Relaxed structures: I4/mcm Cr5B3(101) on I-42d ZnSnP2(100)

2 cells of Cr5B3(101) on 1 of ZnSnP2(100), with [010] along [010]; the film is strained by +4.2% and +0.5% in the plane and −0.8% along its normal. The learned potential PET-MAD placed the film on the substrate, for up to three pairs of terminations. DFT then relaxed up to 6 Å on each side of the interface, with the rest of the substrate held and the rest of the film rigid, and the same atoms of each slab alone.

The interface (30 B, 50 Cr, 32 P, 16 Sn and 16 Zn atoms), relaxed in r2SCAN+rVV10:
144
Lattice="5.6306 0 0 0 11.2849 0 0 0 48" pbc="T T F"
P 3.415 9.414 6.937
P 1.908 7.796 6.966
Sn 2.365 0.152 8.351
Sn 5.529 8.641 8.389
Zn 2.511 6.189 8.563
Zn 0.534 2.205 8.831
P 1.469 4.253 9.581
P 4.263 1.264 9.766
P 4.208 7.052 9.857
P 1.33 9.898 10.057
Sn 2.878 2.81 11.194
Sn 0.032 5.601 11.236
Zn 2.808 8.47 11.215
Zn 5.595 11.284 11.283
P 4.223 9.874 12.518
P 1.285 1.411 12.642
P 1.531 7.053 12.642
P 4.223 4.232 12.765
Sn 2.815 0 14.049
Zn 0 2.821 14.049
Zn 2.815 5.642 14.049
Sn 0 8.464 14.049
P 1.408 4.232 15.334
P 4.346 1.411 15.457
P 4.1 7.053 15.457
P 1.408 9.874 15.58
Zn 0 0 16.864
Sn 2.815 2.821 16.864
Sn 0 5.642 16.864
Zn 2.815 8.464 16.864
P 4.223 9.874 18.149
P 1.285 1.411 18.272
P 1.531 7.053 18.272
P 4.223 4.232 18.395
Sn 2.815 0 19.68
Zn 0 2.821 19.68
Zn 2.815 5.642 19.68
Sn 0 8.464 19.68
P 1.408 4.232 20.964
P 4.346 1.411 21.087
P 4.1 7.053 21.087
P 1.408 9.874 21.21
Zn 0 0 22.495
Sn 2.815 2.821 22.495
Sn 0 5.642 22.495
Zn 2.815 8.464 22.495
P 4.223 9.874 23.78
P 1.307 1.389 23.921
P 1.547 7.066 23.902
P 4.242 4.186 24.02
Zn 0.006 2.766 25.325
Zn 2.826 5.593 25.257
Sn 5.618 8.466 25.31
Sn 2.79 11.228 25.36
P 1.333 4.293 26.532
P 4.163 6.972 26.675
P 4.45 1.218 26.789
P 1.326 9.856 26.953
Sn 2.921 2.869 27.865
Zn 2.657 8.211 27.965
Sn 0.31 6.007 28.27
Zn 5.397 10.946 28.523
P 2.994 5.379 29.295
P 1.308 1.455 29.645
B 0.51 3.19 29.877
B 3.411 8.727 29.873
Cr 1.829 7.295 30.329
Cr 4.639 1.699 30.444
Cr 2.754 3.265 30.406
Cr 5.558 8.78 30.385
Cr 3.754 10.665 30.639
Cr 0.977 5.027 30.658
B 2.061 9.349 30.746
B 4.877 3.739 30.867
Cr 0.907 11.078 31.204
Cr 3.768 5.493 31.347
B 2.761 1.164 31.527
B 5.622 6.811 31.594
Cr 3.775 8.167 31.84
Cr 0.948 2.538 31.881
B 2.17 4.343 32.218
B 4.97 9.967 32.153
Cr 3.774 2.948 32.626
Cr 0.968 8.585 32.57
Cr 2.781 10.303 32.69
Cr 4.617 0.743 32.825
Cr 5.605 4.659 32.759
Cr 1.819 6.391 32.884
B 0.628 10.616 33.25
B 3.451 4.96 33.325
Cr 1.812 1.123 33.588
Cr 4.635 6.784 33.609
B 5.604 2.486 33.909
B 2.795 8.144 33.894
Cr 1.811 3.847 34.238
Cr 4.633 9.502 34.216
B 3.446 0.015 34.511
B 0.635 5.665 34.533
Cr 4.653 4.251 34.98
Cr 1.822 9.898 34.954
Cr 5.604 0.326 35.081
Cr 2.789 5.968 35.081
Cr 3.759 2.039 35.195
Cr 0.944 7.681 35.195
B 2.133 0.635 35.64
B 4.949 6.278 35.64
Cr 0.95 2.454 35.939
Cr 3.765 8.097 35.939
B 2.797 3.797 36.256
B 5.612 9.44 36.256
Cr 0.945 5.132 36.563
Cr 3.761 10.775 36.563
B 4.948 1.328 36.851
B 2.132 6.97 36.851
Cr 3.757 5.557 37.31
Cr 0.942 11.2 37.31
Cr 2.779 1.635 37.418
Cr 5.595 7.278 37.418
Cr 4.638 3.348 37.559
Cr 1.822 8.99 37.559
B 0.617 1.949 37.994
B 3.433 7.591 37.994
Cr 1.826 3.738 38.276
Cr 4.641 9.38 38.276
B 5.583 5.052 38.631
B 2.768 10.694 38.631
Cr 4.579 0.749 38.834
Cr 1.764 6.391 38.834
B 3.462 2.642 39.212
B 0.647 8.284 39.212
Cr 1.833 1.218 39.639
Cr 4.649 6.86 39.639
Cr 5.618 2.88 39.891
Cr 3.704 4.672 39.853
Cr 2.803 8.522 39.891
Cr 0.889 10.315 39.853
B 2.186 3.222 40.371
B 5.001 8.865 40.371
Cr 1.14 5.124 40.482
Cr 3.956 10.767 40.482
B 5.623 0.815 40.723
B 2.808 6.458 40.723
Cr 3.878 1.944 41.057
Cr 1.063 7.586 41.057

The strained slab of I4/mcm Cr5B3(101) alone (30 B and 50 Cr atoms), relaxed in r2SCAN+rVV10:
80
Lattice="5.6306 0 0 0 11.2849 0 0 0 25.6" pbc="T T F"
B 0.556 3.076 7.217
B 3.371 8.719 7.217
Cr 2.667 3.083 7.767
Cr 5.482 8.726 7.767
Cr 4.809 1.558 7.897
B 4.792 3.72 7.936
Cr 1.994 7.201 7.897
B 1.977 9.363 7.936
Cr 0.925 4.984 7.975
Cr 3.74 10.627 7.975
Cr 3.719 5.479 8.556
Cr 0.903 11.122 8.556
B 2.781 1.127 8.88
B 5.597 6.769 8.88
Cr 0.954 2.485 9.197
Cr 3.769 8.127 9.197
B 2.171 4.314 9.466
B 4.986 9.957 9.466
Cr 3.764 2.918 9.912
Cr 0.948 8.561 9.912
Cr 5.595 4.623 9.994
Cr 2.78 10.265 9.994
Cr 4.631 0.723 10.175
Cr 1.816 6.365 10.175
B 3.446 4.946 10.574
B 0.631 10.588 10.574
Cr 1.8 1.095 10.909
Cr 4.616 6.738 10.909
B 5.596 2.465 11.225
B 2.78 8.108 11.225
Cr 1.81 3.835 11.531
Cr 4.626 9.477 11.531
B 0.611 5.617 11.822
B 3.427 11.26 11.822
Cr 4.625 4.219 12.276
Cr 1.81 9.861 12.276
Cr 5.593 0.289 12.389
Cr 2.778 5.931 12.389
Cr 3.748 2.001 12.502
Cr 0.933 7.644 12.502
B 2.122 0.598 12.948
B 4.938 6.24 12.948
Cr 0.939 2.417 13.247
Cr 3.754 8.059 13.247
B 2.786 3.76 13.564
B 5.602 9.402 13.564
Cr 0.934 5.095 13.871
Cr 3.75 10.737 13.871
B 4.937 1.29 14.159
B 2.121 6.933 14.159
Cr 3.746 5.52 14.618
Cr 0.931 11.162 14.618
Cr 2.769 1.598 14.725
Cr 5.584 7.24 14.725
Cr 4.627 3.31 14.866
Cr 1.811 8.953 14.866
B 0.607 1.912 15.302
B 3.422 7.554 15.302
Cr 1.815 3.7 15.583
Cr 4.63 9.343 15.583
B 5.572 5.014 15.939
B 2.757 10.657 15.939
Cr 4.569 0.711 16.142
Cr 1.753 6.354 16.142
B 3.451 2.604 16.519
B 0.636 8.247 16.519
Cr 1.822 1.18 16.946
Cr 4.638 6.823 16.946
Cr 5.607 2.842 17.198
Cr 3.693 4.635 17.161
Cr 2.792 8.485 17.198
Cr 0.878 10.277 17.161
B 2.175 3.185 17.678
B 4.99 8.827 17.678
Cr 1.129 5.087 17.789
Cr 3.945 10.729 17.789
B 5.612 0.778 18.03
B 2.797 6.42 18.03
Cr 3.868 1.906 18.365
Cr 1.052 7.549 18.365

The interface (30 B, 50 Cr, 32 P, 16 Sn and 16 Zn atoms), relaxed in r2SCAN+rVV10:
144
Lattice="5.6306 0 0 0 11.2849 0 0 0 48" pbc="T T F"
P 1.908 7.796 7.037
P 3.415 9.414 7.008
Sn 2.365 0.152 8.422
Sn 5.529 8.641 8.46
Zn 2.511 6.189 8.634
Zn 0.534 2.205 8.901
P 1.469 4.253 9.652
P 4.263 1.264 9.837
P 4.208 7.052 9.928
P 1.33 9.898 10.128
Sn 2.878 2.81 11.265
Sn 0.032 5.601 11.307
Zn 2.808 8.47 11.286
Zn 5.595 11.284 11.354
P 4.223 9.874 12.589
P 1.285 1.411 12.712
P 1.531 7.053 12.712
P 4.223 4.232 12.836
Sn 2.815 0 14.12
Zn 0 2.821 14.12
Zn 2.815 5.642 14.12
Sn 0 8.464 14.12
P 1.408 4.232 15.405
P 4.346 1.411 15.528
P 4.1 7.053 15.528
P 1.408 9.874 15.651
Zn 0 0 16.935
Sn 2.815 2.821 16.935
Sn 0 5.642 16.935
Zn 2.815 8.464 16.935
P 4.223 9.874 18.22
P 1.285 1.411 18.343
P 1.531 7.053 18.343
P 4.223 4.232 18.466
Sn 2.815 0 19.751
Zn 0 2.821 19.751
Zn 2.815 5.642 19.751
Sn 0 8.464 19.751
P 1.408 4.232 21.035
P 4.346 1.411 21.158
P 4.1 7.053 21.158
P 1.408 9.874 21.282
Zn 0 0 22.566
Sn 2.815 2.821 22.566
Sn 0 5.642 22.566
Zn 2.815 8.464 22.566
P 4.223 9.874 23.851
P 1.333 1.356 24.047
P 1.567 7.034 23.968
P 4.309 4.151 24.067
Zn 3.007 5.636 25.273
Sn 0.056 8.547 25.309
Zn 5.615 2.747 25.474
Sn 2.913 11.261 25.506
P 1.579 4.171 26.475
P 4.215 7.087 26.693
P 1.483 9.795 26.973
P 4.348 1.403 27.107
Sn 0.696 6.138 27.677
Sn 2.2 2.451 28.188
Zn 2.825 8.174 28.294
Zn 0.306 0.013 28.413
P 2.621 10.856 29.634
P 5.158 5.314 29.718
Cr 4.288 1.225 29.996
Cr 1.385 6.933 30.111
B 3.096 3.013 30.28
B 0.239 8.646 30.261
Cr 1.5 1.545 30.618
Cr 5.213 3.211 30.8
Cr 4.327 7.22 30.836
Cr 2.383 8.839 30.788
Cr 0.595 10.614 31.014
Cr 3.352 4.964 31.106
B 1.73 3.599 31.211
B 4.552 9.271 31.207
Cr 0.612 5.397 31.736
Cr 3.442 11.076 31.726
B 5.254 1.132 31.95
B 2.425 6.774 32.017
Cr 3.366 2.453 32.291
Cr 0.553 8.126 32.336
B 4.583 4.248 32.623
B 1.788 9.904 32.615
Cr 0.59 2.873 32.998
Cr 3.424 8.537 33.02
Cr 2.41 4.559 33.172
Cr 5.239 10.223 33.154
Cr 1.455 0.65 33.281
Cr 4.261 6.299 33.29
B 0.262 4.882 33.734
B 3.085 10.532 33.735
Cr 4.276 1.065 34.028
Cr 1.442 6.705 34.04
B 2.42 2.412 34.325
B 5.232 8.059 34.339
Cr 4.265 3.769 34.654
Cr 1.448 9.421 34.662
B 3.078 5.582 34.959
B 0.266 11.228 34.954
Cr 1.454 4.176 35.4
Cr 4.27 9.819 35.4
Cr 2.424 0.247 35.515
Cr 5.239 5.889 35.515
Cr 0.578 1.959 35.629
Cr 3.394 7.602 35.629
B 4.583 0.556 36.074
B 1.768 6.198 36.074
Cr 3.4 2.375 36.361
Cr 0.584 8.018 36.361
B 5.25 3.716 36.683
B 2.434 9.359 36.683
Cr 3.397 5.054 37
Cr 0.582 10.697 37
B 1.762 1.248 37.29
B 4.577 6.89 37.29
Cr 0.572 5.474 37.739
Cr 3.388 11.117 37.739
Cr 5.245 1.57 37.867
Cr 2.43 7.213 37.867
Cr 1.429 3.252 38.017
Cr 4.244 8.894 38.017
B 3.06 1.88 38.394
B 0.245 7.523 38.394
Cr 4.265 3.658 38.675
Cr 1.449 9.3 38.675
B 2.411 4.992 39.057
B 5.226 10.634 39.057
Cr 1.423 0.687 39.312
Cr 4.238 6.329 39.312
B 0.295 2.5 39.844
B 3.11 8.143 39.844
Cr 4.208 1.164 39.982
Cr 1.393 6.807 39.982
Cr 0.526 4.557 40.207
Cr 3.341 10.2 40.207
Cr 2.503 2.855 40.257
Cr 5.318 8.497 40.257
B 4.593 3.182 40.727
B 1.778 8.824 40.727
Cr 3.637 5.02 40.905
Cr 0.822 10.662 40.905
B 2.552 0.643 41.056
B 5.367 6.285 41.056

The strained slab of I4/mcm Cr5B3(101) alone (30 B and 50 Cr atoms), relaxed in r2SCAN+rVV10:
80
Lattice="5.6306 0 0 0 11.2849 0 0 0 24" pbc="T T F"
Cr 4.336 1.295 6.559
B 3.172 3.032 6.635
Cr 1.521 6.938 6.559
B 0.356 8.674 6.635
Cr 5.289 3.217 7.237
Cr 2.474 8.86 7.237
Cr 1.634 1.601 7.27
Cr 4.449 7.244 7.27
B 1.789 3.756 7.402
Cr 3.518 5.076 7.441
B 4.604 9.399 7.402
Cr 0.703 10.718 7.441
Cr 0.682 5.577 8.04
Cr 3.498 11.219 8.04
B 5.351 1.209 8.422
B 2.536 6.852 8.422
Cr 3.478 2.575 8.736
Cr 0.663 8.217 8.736
B 4.699 4.362 8.974
B 1.883 10.004 8.974
Cr 0.697 2.986 9.395
Cr 3.512 8.629 9.395
Cr 2.506 4.649 9.505
Cr 5.321 10.292 9.505
Cr 1.55 0.752 9.673
Cr 4.365 6.395 9.673
B 0.363 4.987 10.078
B 3.179 10.629 10.078
Cr 4.343 1.151 10.414
Cr 1.528 6.793 10.414
B 2.51 2.51 10.72
B 5.326 8.153 10.72
Cr 4.36 3.87 11.027
Cr 1.545 9.512 11.027
B 0.347 0.022 11.323
B 3.163 5.665 11.323
Cr 1.544 4.263 11.774
Cr 4.359 9.906 11.774
Cr 2.513 0.334 11.888
Cr 5.328 5.976 11.888
Cr 0.668 2.047 12.002
Cr 3.483 7.689 12.002
B 4.673 0.643 12.447
B 1.857 6.285 12.447
Cr 3.489 2.463 12.734
Cr 0.674 8.105 12.734
B 5.339 3.803 13.056
B 2.524 9.446 13.056
Cr 3.487 5.142 13.373
Cr 0.671 10.784 13.373
B 1.851 1.335 13.663
B 4.667 6.977 13.663
Cr 0.662 5.561 14.113
Cr 3.477 11.204 14.113
Cr 5.335 1.658 14.24
Cr 2.519 7.3 14.24
Cr 1.519 3.339 14.39
Cr 4.334 8.982 14.39
B 3.15 1.967 14.767
B 0.334 7.61 14.767
Cr 4.354 3.745 15.048
Cr 1.539 9.387 15.048
B 2.5 5.079 15.43
B 5.316 10.722 15.43
Cr 1.512 0.774 15.685
Cr 4.327 6.417 15.685
B 0.384 2.587 16.217
B 3.2 8.23 16.217
Cr 4.297 1.251 16.355
Cr 1.482 6.894 16.355
Cr 2.592 2.942 16.63
Cr 0.615 4.644 16.58
Cr 5.408 8.585 16.63
Cr 3.43 10.287 16.58
B 4.682 3.269 17.1
B 1.867 8.911 17.1
Cr 3.727 5.107 17.278
Cr 0.911 10.75 17.278
B 2.641 0.73 17.429
B 5.457 6.373 17.429

The interface (30 B, 50 Cr, 32 P, 16 Sn and 16 Zn atoms), relaxed in r2SCAN+rVV10:
144
Lattice="5.6306 0 0 0 11.2849 0 0 0 48" pbc="T T F"
P 1.908 7.796 7.023
P 3.415 9.414 6.994
Sn 2.365 0.152 8.408
Sn 5.529 8.641 8.445
Zn 2.511 6.189 8.62
Zn 0.534 2.205 8.887
P 1.469 4.253 9.638
P 4.263 1.264 9.822
P 4.208 7.052 9.914
P 1.33 9.898 10.114
Sn 2.878 2.81 11.251
Sn 0.032 5.601 11.292
Zn 2.808 8.47 11.272
Zn 5.595 11.284 11.339
P 4.223 9.874 12.575
P 1.285 1.411 12.698
P 1.531 7.053 12.698
P 4.223 4.232 12.821
Sn 2.815 0 14.106
Zn 0 2.821 14.106
Zn 2.815 5.642 14.106
Sn 0 8.464 14.106
P 1.408 4.232 15.39
P 4.346 1.411 15.513
P 4.1 7.053 15.513
P 1.408 9.874 15.636
Zn 0 0 16.921
Sn 2.815 2.821 16.921
Sn 0 5.642 16.921
Zn 2.815 8.464 16.921
P 4.223 9.874 18.206
P 1.285 1.411 18.329
P 1.531 7.053 18.329
P 4.223 4.232 18.452
Sn 2.815 0 19.736
Zn 0 2.821 19.736
Zn 2.815 5.642 19.736
Sn 0 8.464 19.736
P 1.408 4.232 21.021
P 4.346 1.411 21.144
P 4.1 7.053 21.144
P 1.408 9.874 21.267
Zn 0 0 22.551
Sn 2.815 2.821 22.551
Sn 0 5.642 22.551
Zn 2.815 8.464 22.551
P 4.223 9.874 23.836
P 1.274 1.413 23.992
P 1.57 7.008 23.965
P 4.242 4.223 24.071
Sn 0.006 8.447 25.301
Zn 5.617 2.853 25.407
Zn 2.917 5.623 25.407
Sn 2.818 11.281 25.402
P 1.4 4.298 26.639
P 4.229 1.54 26.849
P 4.159 7.101 26.806
P 1.367 9.823 26.906
Zn 5.454 11.224 28.047
Sn 0.467 6.131 28.153
Zn 2.634 8.212 28.245
Sn 2.384 2.732 28.353
P 4.434 4.301 29.093
P 2.388 0.149 29.171
B 3.329 5.571 30.116
B 0.535 11.172 30.054
Cr 4.354 1.147 30.231
Cr 1.588 7.012 30.297
B 5.43 3.11 30.379
B 2.657 8.778 30.437
Cr 1.47 1.772 30.781
Cr 3.265 3.389 30.993
Cr 4.181 7.349 31.03
Cr 0.506 9.021 30.997
Cr 5.142 5.131 31.23
Cr 2.264 10.707 31.279
B 1.12 3.742 31.427
B 3.968 9.405 31.395
Cr 2.28 5.497 31.877
Cr 5.09 11.21 31.867
B 3.248 1.258 32.163
B 0.462 6.903 32.171
Cr 5.122 2.605 32.455
Cr 2.318 8.248 32.519
B 3.929 4.384 32.795
B 1.089 10.021 32.835
Cr 2.275 3.006 33.209
Cr 5.1 8.661 33.203
Cr 0.464 4.687 33.354
Cr 3.295 10.323 33.373
Cr 1.429 0.786 33.461
Cr 4.251 6.421 33.471
B 2.619 5.019 33.914
B 5.433 10.666 33.925
Cr 4.24 1.192 34.206
Cr 1.434 6.84 34.219
B 0.457 2.543 34.511
B 3.283 8.182 34.53
Cr 4.237 3.898 34.832
Cr 1.437 9.545 34.854
B 2.616 0.073 35.14
B 5.431 5.716 35.14
Cr 1.427 4.312 35.585
Cr 4.243 9.955 35.585
Cr 0.457 0.381 35.701
Cr 3.272 6.024 35.701
Cr 2.303 2.094 35.812
Cr 5.118 7.737 35.812
B 3.928 0.689 36.26
B 1.113 6.332 36.26
Cr 5.117 2.504 36.551
Cr 2.302 8.146 36.551
B 3.269 3.843 36.861
B 0.454 9.486 36.861
Cr 5.106 5.194 37.181
Cr 2.291 10.836 37.181
B 1.127 1.375 37.496
B 3.943 7.018 37.496
Cr 2.322 5.6 37.919
Cr 5.138 11.242 37.919
Cr 3.279 1.693 38.084
Cr 0.464 7.335 38.084
Cr 1.459 3.379 38.196
Cr 4.274 9.021 38.196
B 5.461 1.991 38.599
B 2.645 7.634 38.599
Cr 4.251 3.801 38.849
Cr 1.435 9.443 38.849
B 0.488 5.157 39.167
B 3.303 10.799 39.167
Cr 1.44 0.789 39.533
Cr 4.256 6.432 39.533
Cr 4.264 1.279 40.141
B 2.573 2.641 40.076
Cr 1.448 6.921 40.141
B 5.388 8.284 40.076
Cr 0.395 3.162 40.33
Cr 2.435 4.762 40.309
Cr 3.211 8.805 40.33
Cr 5.25 10.405 40.309
B 3.955 3.305 40.921
B 1.14 8.948 40.921
Cr 5.064 5.086 41.012
Cr 2.248 10.728 41.012

The strained slab of I4/mcm Cr5B3(101) alone (30 B and 50 Cr atoms), relaxed in r2SCAN+rVV10:
80
Lattice="5.6306 0 0 0 11.2849 0 0 0 24" pbc="T T F"
B 0.565 0.014 6.582
B 3.38 5.657 6.583
Cr 4.446 1.309 6.737
Cr 1.63 6.952 6.738
B 5.424 3.133 6.874
B 2.609 8.775 6.874
Cr 1.344 1.741 7.411
Cr 3.308 3.442 7.376
Cr 4.16 7.384 7.41
Cr 0.493 9.085 7.376
B 1.127 3.811 7.739
Cr 5.043 5.122 7.658
B 3.942 9.453 7.739
Cr 2.228 10.764 7.658
Cr 2.22 5.578 8.307
Cr 5.035 11.22 8.307
B 3.222 1.29 8.574
B 0.407 6.932 8.574
Cr 5.101 2.633 8.936
Cr 2.286 8.276 8.936
B 3.892 4.412 9.223
B 1.077 10.055 9.223
Cr 2.265 3.047 9.608
Cr 5.08 8.689 9.608
Cr 0.447 4.713 9.768
Cr 3.262 10.355 9.768
Cr 1.417 0.815 9.885
Cr 4.232 6.458 9.885
B 2.596 5.049 10.334
B 5.412 10.691 10.334
Cr 4.226 1.229 10.635
Cr 1.411 6.871 10.635
B 0.444 2.57 10.944
B 3.259 8.212 10.944
Cr 4.22 3.926 11.256
Cr 1.404 9.569 11.256
B 2.593 0.098 11.555
B 5.408 5.741 11.555
Cr 1.405 4.337 12
Cr 4.22 9.98 12
Cr 0.434 0.406 12.116
Cr 3.249 6.048 12.116
Cr 2.28 2.119 12.227
Cr 5.095 7.761 12.227
B 3.905 0.714 12.675
B 1.09 6.357 12.675
Cr 5.094 2.529 12.966
Cr 2.279 8.171 12.966
B 3.246 3.868 13.276
B 0.431 9.511 13.276
Cr 5.083 5.219 13.596
Cr 2.268 10.861 13.596
B 1.105 1.4 13.912
B 3.92 7.043 13.912
Cr 2.3 5.625 14.334
Cr 5.115 11.267 14.334
Cr 3.256 1.718 14.499
Cr 0.441 7.36 14.499
Cr 1.436 3.404 14.611
Cr 4.251 9.046 14.611
B 5.438 2.016 15.014
B 2.623 7.659 15.014
Cr 4.228 3.825 15.264
Cr 1.413 9.468 15.264
B 0.465 5.182 15.583
B 3.28 10.824 15.583
Cr 1.418 0.814 15.948
Cr 4.233 6.457 15.948
B 2.55 2.666 16.491
B 5.365 8.309 16.491
Cr 4.241 1.304 16.556
Cr 1.426 6.946 16.556
Cr 0.372 3.187 16.745
Cr 2.412 4.787 16.724
Cr 3.188 8.829 16.745
Cr 5.228 10.43 16.724
B 3.932 3.33 17.337
B 1.117 8.973 17.337
Cr 5.041 5.111 17.427
Cr 2.226 10.753 17.427
